Relaxed crystal structures

KNd2NbO6 (C2/m), relaxed in r2SCAN+rVV10:
{"group": "C2/m", "cell": {"a": 12.548, "b": 5.698, "c": 8.707, "beta": 105.86}, "sites": [["K", "4i", 0.1149, 0, 0.4787], ["Nd", "4i", 0.1297, 0, 0.9289], ["Nd", "4i", 0.4105, 0, 0.7954], ["Nb", "4i", 0.3418, 0, 0.2988], ["O", "4g", 0, 0.2505, 0], ["O", "4i", 0.3244, 0, 0.5013], ["O", "8j", 0.0477, 0.2668, 0.7056], ["O", "8j", 0.236, 0.2335, 0.168]]}

KNd2NbO6 (P21/c), relaxed in r2SCAN+rVV10:
{"group": "P2_1/n", "cell": {"a": 5.679, "b": 6.183, "c": 8.494, "beta": 88.27}, "sites": [["Nb", "2b", 0.5, 0, 0], ["K", "2c", 0, 0.5, 0], ["Nd", "4e", 0.9869, 0.0422, 0.2248], ["O", "4e", 0.1387, 0.3809, 0.2984], ["O", "4e", 0.6456, 0.2478, 0.1198], ["O", "4e", 0.8, 0.8491, 0.0269]]}

Ba8Ti3Nb4O24 (P3m1), relaxed in r2SCAN+rVV10:
{"group": "P3m1", "cell": {"a": 5.758, "c": 18.918}, "sites": [["Ba", "1a", 0, 0, 0], ["Ba", "1a", 0, 0, 0.2275], ["Ba", "1a", 0, 0, 0.5995], ["Ba", "1b", "1/3", "2/3", 0.099], ["Ba", "1b", "1/3", "2/3", 0.4867], ["Ba", "1b", "1/3", "2/3", 0.7135], ["Ba", "1c", "2/3", "1/3", 0.3542], ["Ba", "1c", "2/3", "1/3", 0.8621], ["Ti", "1a", 0, 0, 0.4166], ["Ti", "1c", "2/3", "1/3", 0.5315], ["Ti", "1c", "2/3", "1/3", 0.6726], ["Nb", "1a", 0, 0, 0.7911], ["Nb", "1b", "1/3", "2/3", 0.2931], ["Nb", "1b", "1/3", "2/3", 0.919], ["Nb", "1c", "2/3", "1/3", 0.1582], ["O", "3d", 0.166, 0.834, 0.3565], ["O", "3d", 0.1652, 0.8348, 0.8425], ["O", "3d", 0.4924, 0.5076, 0.9683], ["O", "3d", 0.4968, 0.5032, 0.2359], ["O", "3d", 0.5181, 0.4819, 0.5996], ["O", "3d", 0.8318, 0.1682, 0.1146], ["O", "3d", 0.8338, 0.1662, 0.7233], ["O", "3d", 0.8354, 0.1646, 0.4752]]}

Ba4Nb2WO12 (R3m), relaxed in r2SCAN+rVV10:
{"group": "R3m", "cell": {"a": 5.764, "c": 27.975}, "sites": [["Ba", "3a", 0, 0, 0], ["Ba", "3a", 0, 0, 0.1532], ["Ba", "3a", 0, 0, 0.423], ["Ba", "3a", 0, 0, 0.579], ["Nb", "3a", 0, 0, 0.2896], ["Nb", "3a", 0, 0, 0.7129], ["W", "3a", 0, 0, 0.8672], ["O", "9b", 0.1635, 0.8365, 0.3277], ["O", "9b", 0.1644, 0.8356, 0.743], ["O", "9b", 0.1645, 0.8355, 0.9137], ["O", "9b", 0.1746, 0.8254, 0.5024]]}

Ba3Nb5O15 (P4/mbm), relaxed in r2SCAN+rVV10:
{"group": "P4/mbm", "cell": {"a": 12.606, "c": 3.979}, "sites": [["Ba", "2a", 0, 0, 0], ["Ba", "4g", 0.1689, 0.6689, 0], ["Nb", "2c", 0, 0.5, 0.5], ["Nb", "8j", 0.0773, 0.2132, 0.5], ["O", "2d", 0, 0.5, 0], ["O", "4h", 0.2796, 0.7796, 0.5], ["O", "8i", 0.0784, 0.2088, 0], ["O", "8j", 0.0074, 0.6567, 0.5], ["O", "8j", 0.0683, 0.8601, 0.5]]}
